Relaxed structures from a DFT study of a free-standing (110) film of 6 cation layers cut from tetragonal (P42/nmc) HfO2; indexed on a 3.6 × 3.6 × 5.2 Å cell, 2×1 cell, bare

They can include metastable forms, forms that only their symmetry keeps from distorting, and reference structures, such as a clean host or a free molecule. Many lattices were held, and may come from another functional. Learned potentials proposed many of the starting structures, and made any amorphous part.

A film (24 Hf and 48 O atoms), relaxed in r2SCAN+rVV10:
72
Lattice="10.0841 0 0 0 5.1571 0 0 0 29.3" pbc="T T F"
O 3.129 4.407 7.019
O 0.894 1.611 7.071
O 5.998 4.494 7.089
O 8.925 4.124 7.259
Hf 4.538 3.529 8.006
Hf 2.077 0.481 8.104
Hf 9.907 2.776 8.232
Hf 7.456 4.909 8.34
O 3.441 1.891 8.644
O 8.419 1.553 8.782
O 1.108 4.097 9.22
O 6.102 3.625 9.484
O 6.222 0.983 9.656
O 3.642 4.328 9.732
O 1.079 1.469 9.753
O 8.649 3.99 9.93
Hf 2.575 2.635 10.526
Hf 7.404 2.349 10.571
Hf 0.096 5.076 10.905
Hf 5.212 4.992 10.952
O 4.09 1.65 11.402
O 9.062 1.584 11.491
O 1.433 3.735 11.854
O 6.53 3.692 11.997
O 1.389 1.12 12.233
O 6.426 1.113 12.239
O 4.01 4.14 12.517
O 9.157 4.228 12.608
Hf 0.044 2.409 13.164
Hf 5.1 2.421 13.199
Hf 2.399 4.984 13.495
Hf 7.497 4.971 13.536
O 3.459 1.597 14.062
O 8.508 1.619 14.109
O 1.078 3.691 14.491
O 6.098 3.701 14.521
O 1.056 1.123 14.78
O 6.12 1.112 14.81
O 3.466 4.198 15.191
O 8.501 4.175 15.238
Hf 2.455 2.393 15.765
Hf 7.442 2.406 15.805
Hf 0.058 4.999 16.101
Hf 5.086 4.987 16.136
O 4.115 1.649 16.692
O 9.053 1.562 16.782
O 1.383 3.691 17.062
O 6.431 3.699 17.068
O 1.487 1.113 17.303
O 6.475 1.156 17.447
O 4.02 4.162 17.81
O 9.132 4.229 17.898
Hf 0.169 2.413 18.348
Hf 5.138 2.497 18.396
Hf 2.361 4.927 18.73
Hf 7.616 0.055 18.774
O 3.606 1.412 19.37
O 6.12 4.047 19.549
O 8.684 1.749 19.567
O 1.179 3.562 19.645
O 1.059 1.047 19.816
O 6.15 1.518 20.081
O 3.376 4.132 20.519
O 8.482 4.469 20.656
Hf 2.414 2.33 20.96
Hf 4.865 0.197 21.069
Hf 7.118 3.059 21.196
Hf 9.58 0.949 21.294
O 3.884 1.546 22.041
O 0.956 1.913 22.211
O 5.936 4.19 22.23
O 8.171 1.828 22.281

A film (24 Hf and 48 O atoms), relaxed in r2SCAN+rVV10:
72
Lattice="10.0841 0 0 0 5.1571 0 0 0 29.4" pbc="T T F"
O 6.961 5.126 6.997
O 1.195 0.148 7.112
O 4.135 4.653 7.145
O 9.125 2.805 7.217
Hf 5.463 0.773 7.911
Hf 0.179 1.455 8.087
Hf 7.876 3.893 8.224
Hf 2.579 4.474 8.315
O 6.518 2.432 8.62
O 1.663 2.666 8.627
O 8.85 0.431 9.238
O 3.858 0.765 9.38
O 6.318 5.143 9.601
O 1.271 0.336 9.722
O 8.692 3.155 10.046
O 3.535 3.471 10.029
Hf 7.34 1.673 10.494
Hf 2.433 1.852 10.553
Hf 4.82 4.638 10.985
Hf 9.883 4.627 10.961
O 6.036 2.966 11.34
O 1.025 3.045 11.377
O 8.788 1.037 11.901
O 3.756 1.065 11.98
O 6.317 0.596 12.204
O 1.249 0.614 12.258
O 4.032 3.795 12.741
O 9.065 3.799 12.721
Hf 0.209 2.186 13.161
Hf 5.255 2.186 13.169
Hf 2.71 5.098 13.606
Hf 7.772 5.087 13.595
O 1.525 3.459 14.013
O 6.565 3.472 14.015
O 3.803 1.516 14.559
O 8.841 1.513 14.557
O 1.244 1.067 14.842
O 6.29 1.07 14.843
O 3.522 4.282 15.388
O 8.566 4.268 15.385
Hf 2.337 2.642 15.795
Hf 7.359 2.653 15.806
Hf 4.838 0.397 16.239
Hf 9.877 0.398 16.232
O 1.015 3.946 16.659
O 6.066 3.942 16.679
O 3.798 1.97 17.143
O 8.814 1.988 17.196
O 1.291 1.518 17.421
O 6.343 1.546 17.499
O 4.023 4.697 18.023
O 9.096 4.775 18.06
Hf 0.228 3.103 18.415
Hf 5.249 3.114 18.439
Hf 2.614 0.733 18.848
Hf 7.791 0.91 18.906
O 1.512 4.271 19.371
O 6.439 4.586 19.354
O 3.776 2.248 19.678
O 8.813 2.598 19.8
O 1.189 1.82 20.02
O 6.281 2.153 20.162
O 8.613 0.152 20.78
O 3.384 5.076 20.774
Hf 2.468 3.268 21.085
Hf 7.255 3.848 21.177
Hf 4.868 1.13 21.314
Hf 9.668 1.811 21.489
O 6.006 4.936 22.183
O 3.851 2.437 22.289
O 0.912 3.089 22.255
O 8.17 2.615 22.403

A film (24 Hf and 48 O atoms), relaxed in r2SCAN+rVV10 with its symmetry held:
72
Lattice="10.0841 0 0 0 5.1571 0 0 0 28.7" pbc="T T F"
O 1.265 1.312 7.007
O 6.307 1.312 7.007
O 3.777 3.845 7.007
O 8.819 3.845 7.007
Hf 2.521 0 7.889
Hf 7.563 0 7.889
Hf 0 2.579 8.007
Hf 5.042 2.579 8.007
O 3.779 1.2 8.905
O 8.821 1.2 8.905
O 1.263 3.957 8.905
O 6.305 3.957 8.905
O 1.194 1.407 9.539
O 6.236 1.407 9.539
O 3.848 3.75 9.539
O 8.89 3.75 9.539
Hf 2.521 2.579 10.507
Hf 7.563 2.579 10.507
Hf 0 0 10.553
Hf 5.042 0 10.553
O 3.826 1.489 11.629
O 8.868 1.489 11.629
O 1.216 3.668 11.629
O 6.258 3.668 11.629
O 1.228 1.035 11.974
O 6.27 1.035 11.974
O 3.814 4.122 11.974
O 8.856 4.122 11.974
Hf 0 2.579 13.021
Hf 5.042 2.579 13.021
Hf 2.521 0 13.141
Hf 7.563 0 13.141
O 3.782 1.06 14.35
O 8.824 1.06 14.35
O 1.261 1.602 14.35
O 6.303 1.602 14.35
O 3.782 3.555 14.35
O 8.824 3.555 14.35
O 1.261 4.097 14.35
O 6.303 4.097 14.35
Hf 0 0 15.559
Hf 5.042 0 15.559
Hf 2.521 2.579 15.679
Hf 7.563 2.579 15.679
O 1.293 1.035 16.726
O 6.335 1.035 16.726
O 3.749 4.122 16.726
O 8.791 4.122 16.726
O 3.737 1.489 17.071
O 8.779 1.489 17.071
O 1.305 3.668 17.071
O 6.347 3.668 17.071
Hf 2.521 0 18.147
Hf 7.563 0 18.147
Hf 0 2.579 18.193
Hf 5.042 2.579 18.193
O 1.327 1.407 19.161
O 6.369 1.407 19.161
O 3.715 3.75 19.161
O 8.757 3.75 19.161
O 3.784 1.2 19.795
O 8.826 1.2 19.795
O 1.258 3.957 19.795
O 6.3 3.957 19.795
Hf 2.521 2.579 20.693
Hf 7.563 2.579 20.693
Hf 0 0 20.811
Hf 5.042 0 20.811
O 1.256 1.312 21.693
O 6.298 1.312 21.693
O 3.786 3.845 21.693
O 8.828 3.845 21.693

A film (24 Hf and 48 O atoms), relaxed in r2SCAN+rVV10:
72
Lattice="10.0841 0 0 0 5.1571 0 0 0 29" pbc="T T F"
O 0.846 1.37 6.982
O 5.888 1.37 6.982
O 3.48 3.939 7.192
O 8.522 3.939 7.192
Hf 2.059 0.095 7.904
Hf 7.101 0.095 7.904
Hf 4.702 2.626 8.087
Hf 9.744 2.626 8.087
O 3.361 1.282 8.802
O 8.403 1.282 8.802
O 1.13 3.794 9
O 6.172 3.794 9
O 0.914 1.171 9.541
O 5.956 1.171 9.541
O 3.768 3.608 9.848
O 8.81 3.608 9.848
Hf 2.392 2.249 10.504
Hf 7.434 2.249 10.504
Hf 0.065 4.838 10.769
Hf 5.107 4.838 10.769
O 3.852 1.283 11.622
O 8.894 1.283 11.622
O 1.425 3.574 11.733
O 6.467 3.574 11.733
O 1.307 0.947 11.976
O 6.349 0.947 11.976
O 4.091 3.95 12.421
O 9.133 3.95 12.421
Hf 2.739 0.12 13.174
Hf 7.781 0.12 13.174
Hf 0.198 2.401 13.162
Hf 5.24 2.401 13.162
O 2.06 1.951 14.063
O 7.102 1.951 14.063
O 4.414 0.776 14.235
O 9.457 0.776 14.235
O 1.893 4.385 14.765
O 6.935 4.385 14.765
O 4.581 3.21 14.938
O 9.623 3.211 14.938
Hf 2.719 2.76 15.838
Hf 7.761 2.76 15.838
Hf 0.218 5.042 15.827
Hf 5.26 5.042 15.827
O 1.572 1.211 16.579
O 6.614 1.211 16.579
O 3.828 4.214 17.025
O 8.87 4.214 17.025
O 3.948 1.587 17.267
O 8.99 1.587 17.267
O 1.332 3.878 17.378
O 6.374 3.878 17.378
Hf 2.587 0.323 18.232
Hf 7.629 0.323 18.232
Hf 4.914 2.912 18.496
Hf 9.956 2.912 18.496
O 1.249 1.553 19.152
O 6.291 1.553 19.152
O 3.437 3.99 19.46
O 8.479 3.99 19.46
O 3.652 1.367 20.001
O 8.694 1.367 20.001
O 0.842 3.879 20.198
O 5.884 3.879 20.198
Hf 2.183 2.535 20.913
Hf 7.225 2.535 20.913
Hf 4.582 5.066 21.096
Hf 9.624 5.066 21.096
O 0.96 1.222 21.809
O 6.003 1.222 21.809
O 3.369 3.79 22.018
O 8.411 3.79 22.018
